Relaxed surfaces of ZnTiO3 (R-3)

Miller indices refer to the conventional cell with roughly a = 5.1 Å, c = 13.9 Å. A slab's termination, or an adsorbate's site, needn't be the most stable one. Unless it was free, the lattice is the bulk crystal's, which may come from another functional.

A (0001) slab with H2O added as an adsorbate (H2O37Ti12Zn12), relaxed in r2SCAN+U with the first 18 atoms held:
63
Lattice="0 8.7977 0 -7.619 4.3989 0 0 0 23.1822" pbc="T T F"
Zn -2.539 4.399 6.695
Zn -5.079 8.8 6.694
Zn -0.001 8.797 6.697
O -0.971 1.578 6.941
O -3.429 2.774 6.932
O -5.766 4.446 6.93
O -0.686 4.446 6.931
O -3.511 5.975 6.94
O -5.967 7.174 6.93
O -0.89 7.171 6.932
O -3.226 8.844 6.93
O -6.052 10.376 6.938
Ti -0.001 2.932 7.764
Ti -2.543 7.331 7.765
Ti -5.084 11.729 7.764
Ti -2.545 1.469 8.23
Ti -5.084 5.866 8.228
Ti -0.006 5.867 8.231
O -1.584 2.858 9.108
O -4.369 4.338 9.111
O -6.768 5.994 9.111
O -1.685 6.003 9.111
O -4.126 7.255 9.103
O -6.906 8.736 9.106
O -1.83 8.74 9.111
O -4.226 10.403 9.108
O -6.661 11.654 9.1
Zn -2.551 4.401 9.997
Zn -5.084 8.799 9.999
Zn -0.007 8.787 10.008
Zn -5.079 2.935 10.673
Zn -0.008 2.923 10.666
Zn -2.543 7.332 10.705
O -0.702 7.399 11.55
O -0.859 1.33 11.595
O -3.269 2.986 11.596
O -6.028 4.464 11.602
O -0.962 4.466 11.565
O -3.409 5.706 11.558
O -5.807 7.381 11.561
O -3.506 8.886 11.566
O -5.937 10.124 11.558
Ti -5.078 5.882 12.449
Ti -0.008 5.868 12.439
Ti -2.546 10.247 12.471
Ti -2.526 4.404 12.898
Ti -5.082 8.804 12.907
Ti -0.012 8.789 12.927
O -1.568 5.773 13.687
O -4.391 7.291 13.703
O -6.74 8.955 13.738
O -6.931 11.675 13.749
O -1.858 2.894 13.765
O -4.159 4.597 13.832
O -6.645 5.739 13.758
O -1.67 8.919 13.759
O -4.118 10.154 13.75
Zn -5.07 2.959 13.934
Zn -7.617 7.32 13.944
Zn -2.556 7.33 14.269
H -3.734 5.664 15.47
O -3.133 6.243 15.987
H -2.386 5.672 16.197
